Relaxed structures: P-3m1 PtSe2(0001) on R-3m NaInSe2(11-20)

8 cells of PtSe2(0001) on 2 of NaInSe2(11-20), with [11-20] along [1-10-1]; the film is strained by +2.7% and −4.0% in the plane and +1.4% along its normal. The learned potential PET-MAD placed the film on the substrate, for up to three pairs of terminations. DFT then relaxed up to 6 Å on each side of the interface, with the rest of the substrate held and the rest of the film rigid, and the same atoms of each slab alone.

The interface (24 In, 24 Na, 24 Pt and 96 Se atoms), relaxed in r2SCAN+rVV10:
168
Lattice="2.2976 6.8974 0 -11.4878 6.8974 0 0 0 51.84" pbc="T T F"
Se -0.938 2.05 6.783
Se -3.667 4.854 6.782
Se -5.533 8.947 6.783
Se -8.263 11.752 6.782
Na -8.043 6.892 6.946
Na -1.15 6.892 6.946
In -5.747 3.45 7.373
In 1.146 3.45 7.373
In -2.302 3.451 8.687
Na -4.601 6.898 8.749
Na 2.292 6.898 8.749
In -6.897 10.348 8.687
Se -7.016 5.122 8.977
Se -0.123 5.122 8.977
Se -9.069 8.667 8.972
Se -2.177 8.667 8.972
Se -1.099 1.961 10.869
Se -3.496 4.933 10.868
Se -5.694 8.859 10.869
Se -8.091 11.83 10.868
In 1.147 3.45 10.981
In -5.746 3.45 10.981
Na -8.044 6.896 11.021
Na -1.151 6.896 11.021
Na 0 0 12.904
In -2.298 3.449 12.904
Se -6.893 4.995 12.904
Se 0 4.995 12.904
Na -4.595 6.897 12.904
Se -9.19 8.8 12.904
Se -2.298 8.8 12.904
In -6.893 10.346 12.904
Se -1.149 1.903 14.893
In -5.744 3.449 14.893
In 1.149 3.449 14.893
Se -3.446 4.995 14.893
Na -8.041 6.897 14.893
Na -1.149 6.897 14.893
Se -5.744 8.8 14.893
Se -8.041 11.892 14.893
Na 0 0 16.883
In -2.298 3.449 16.883
Se -6.893 4.995 16.883
Se 0 4.995 16.883
Na -4.595 6.897 16.883
Se -9.19 8.8 16.883
Se -2.298 8.8 16.883
In -6.893 10.346 16.883
Se -1.149 1.903 18.873
In -5.744 3.449 18.873
In 1.149 3.449 18.873
Se -3.446 4.995 18.873
Na -8.041 6.897 18.873
Na -1.149 6.897 18.873
Se -5.744 8.8 18.873
Se -8.041 11.892 18.873
Na 0 0 20.863
In -2.298 3.449 20.863
Se -6.893 4.995 20.863
Se 0 4.995 20.863
Na -4.595 6.897 20.863
Se -9.19 8.8 20.863
Se -2.298 8.8 20.863
In -6.893 10.346 20.863
Se -1.149 1.903 22.852
In -5.744 3.449 22.852
In 1.149 3.449 22.852
Se -3.446 4.995 22.852
Na -8.041 6.897 22.852
Na -1.149 6.897 22.852
Se -5.744 8.8 22.852
Se -8.041 11.892 22.852
Na 0.004 0.017 24.748
Na -4.601 6.882 24.743
In -2.294 3.452 24.803
In -6.894 10.345 24.781
Se -6.932 4.946 24.865
Se -0.032 4.954 24.871
Se -2.256 8.836 24.854
Se -9.153 8.852 24.884
Se -1.04 1.799 26.816
Se -3.532 5.105 26.793
Se -5.666 8.654 26.759
Se -8.129 12.041 26.775
Na -1.133 6.885 26.909
In -3.436 10.32 26.947
In 1.149 3.475 26.996
Na -8.053 6.913 27.018
In -6.877 10.353 28.381
In -2.308 3.45 28.471
Se -2.101 8.859 28.82
Se -7.04 4.816 28.864
Se -0.206 4.91 28.902
Na 2.212 6.832 28.903
Na -4.545 6.942 28.865
Se -9.003 9.013 28.95
Se -2.198 3.562 31.682
Se -1.008 7.043 31.699
Se -11.065 7.865 31.711
Se -9.861 11.352 31.708
Se -8.502 5.312 31.781
Se -4.765 6.192 31.758
Se -7.285 8.751 31.791
Se -3.63 9.619 31.764
Pt -0.072 3.057 32.984
Pt -2.649 5.637 33.021
Pt 1.08 6.492 33.038
Pt -1.514 9.079 33.039
Pt -6.404 4.777 33.08
Pt -8.978 7.367 33.075
Pt -5.23 8.228 33.133
Pt -7.82 10.812 33.102
Se -1.704 1.674 34.324
Se -0.567 5.09 34.308
Se -4.293 4.245 34.356
Se -6.915 6.836 34.412
Se -3.099 7.668 34.379
Se -9.51 9.439 34.358
Se -5.704 10.285 34.416
Se -8.33 12.874 34.373
Se 0.303 1.239 37.152
Se -2.282 3.825 37.152
Se 1.452 4.688 37.152
Se -8.6 5.55 37.152
Se -4.867 6.412 37.152
Se -1.133 7.274 37.152
Se -7.451 8.998 37.152
Se -3.718 9.861 37.152
Pt -3.922 2.425 38.474
Pt -0.188 3.288 38.474
Pt -6.507 5.012 38.474
Pt -2.773 5.874 38.474
Pt 0.96 6.736 38.474
Pt -9.091 7.599 38.474
Pt -5.358 8.461 38.474
Pt -7.943 11.047 38.474
Se -1.827 1.887 39.794
Se -4.412 4.474 39.794
Se -0.678 5.336 39.794
Se -6.997 7.06 39.794
Se -3.263 7.922 39.794
Se -9.582 9.647 39.794
Se -5.848 10.509 39.794
Se -8.433 13.095 39.794
Se 0.245 1.41 42.517
Se -2.34 3.997 42.517
Se 1.393 4.859 42.517
Se -8.658 5.721 42.517
Se -4.925 6.583 42.517
Se -1.191 7.446 42.517
Se -7.51 9.17 42.517
Se -3.776 10.032 42.517
Pt -3.983 2.604 43.822
Pt -0.249 3.466 43.822
Pt -6.568 5.191 43.822
Pt -2.834 6.053 43.822
Pt 0.899 6.915 43.822
Pt -9.152 7.777 43.822
Pt -5.419 8.639 43.822
Pt -8.004 11.226 43.822
Se -1.891 2.071 45.15
Se -4.476 4.658 45.15
Se -0.742 5.52 45.15
Se -7.06 7.244 45.15
Se -3.327 8.107 45.15
Se -9.645 9.831 45.15
Se -5.912 10.693 45.15
Se -8.496 13.28 45.15

The strained slab of P-3m1 PtSe2(0001) alone (24 Pt and 48 Se atoms), relaxed in r2SCAN+rVV10:
72
Lattice="2.2976 6.8974 0 -11.4878 6.8974 0 0 0 26.88" pbc="T T F"
Se -2.152 3.587 6.771
Se -8.472 5.31 6.771
Se -4.738 6.173 6.773
Se -1.004 7.036 6.77
Se -11.055 7.897 6.77
Se -7.322 8.759 6.771
Se -3.589 9.623 6.77
Se -9.907 11.346 6.77
Pt -0.06 3.054 8.096
Pt -6.38 4.779 8.096
Pt -2.645 5.642 8.096
Pt 1.088 6.504 8.095
Pt -8.964 7.366 8.096
Pt -5.23 8.229 8.097
Pt -1.497 9.09 8.096
Pt -7.815 10.815 8.096
Se -1.705 1.663 9.4
Se -4.29 4.25 9.4
Se -0.555 5.111 9.4
Se -6.875 6.836 9.401
Se -3.141 7.698 9.4
Se -9.459 9.422 9.401
Se -5.726 10.285 9.402
Se -8.311 12.871 9.4
Se 0.358 1.202 12.112
Se -2.227 3.789 12.112
Se 1.507 4.651 12.112
Se -8.545 5.513 12.112
Se -4.811 6.375 12.112
Se -1.078 7.237 12.112
Se -7.396 8.962 12.112
Se -3.663 9.824 12.112
Pt -3.867 2.389 13.434
Pt -0.133 3.251 13.434
Pt -6.452 4.976 13.434
Pt -2.718 5.838 13.434
Pt 1.016 6.7 13.434
Pt -9.036 7.562 13.434
Pt -5.303 8.424 13.434
Pt -7.888 11.011 13.434
Se -1.772 1.851 14.755
Se -4.357 4.437 14.755
Se -0.623 5.299 14.755
Se -6.941 7.024 14.755
Se -3.208 7.886 14.755
Se -9.526 9.61 14.755
Se -5.793 10.472 14.755
Se -8.377 13.059 14.755
Se 0.3 1.374 17.477
Se -2.285 3.96 17.477
Se 1.449 4.822 17.477
Se -8.603 5.685 17.477
Se -4.87 6.547 17.477
Se -1.136 7.409 17.477
Se -7.454 9.133 17.477
Se -3.721 9.995 17.477
Pt -3.928 2.568 18.783
Pt -0.194 3.43 18.783
Pt -6.513 5.154 18.783
Pt -2.779 6.016 18.783
Pt 0.954 6.878 18.783
Pt -9.097 7.741 18.783
Pt -5.364 8.603 18.783
Pt -7.949 11.189 18.783
Se -1.836 2.035 20.11
Se -4.42 4.621 20.11
Se -0.687 5.483 20.11
Se -7.005 7.208 20.11
Se -3.272 8.07 20.11
Se -9.59 9.794 20.11
Se -5.856 10.656 20.11
Se -8.441 13.243 20.11
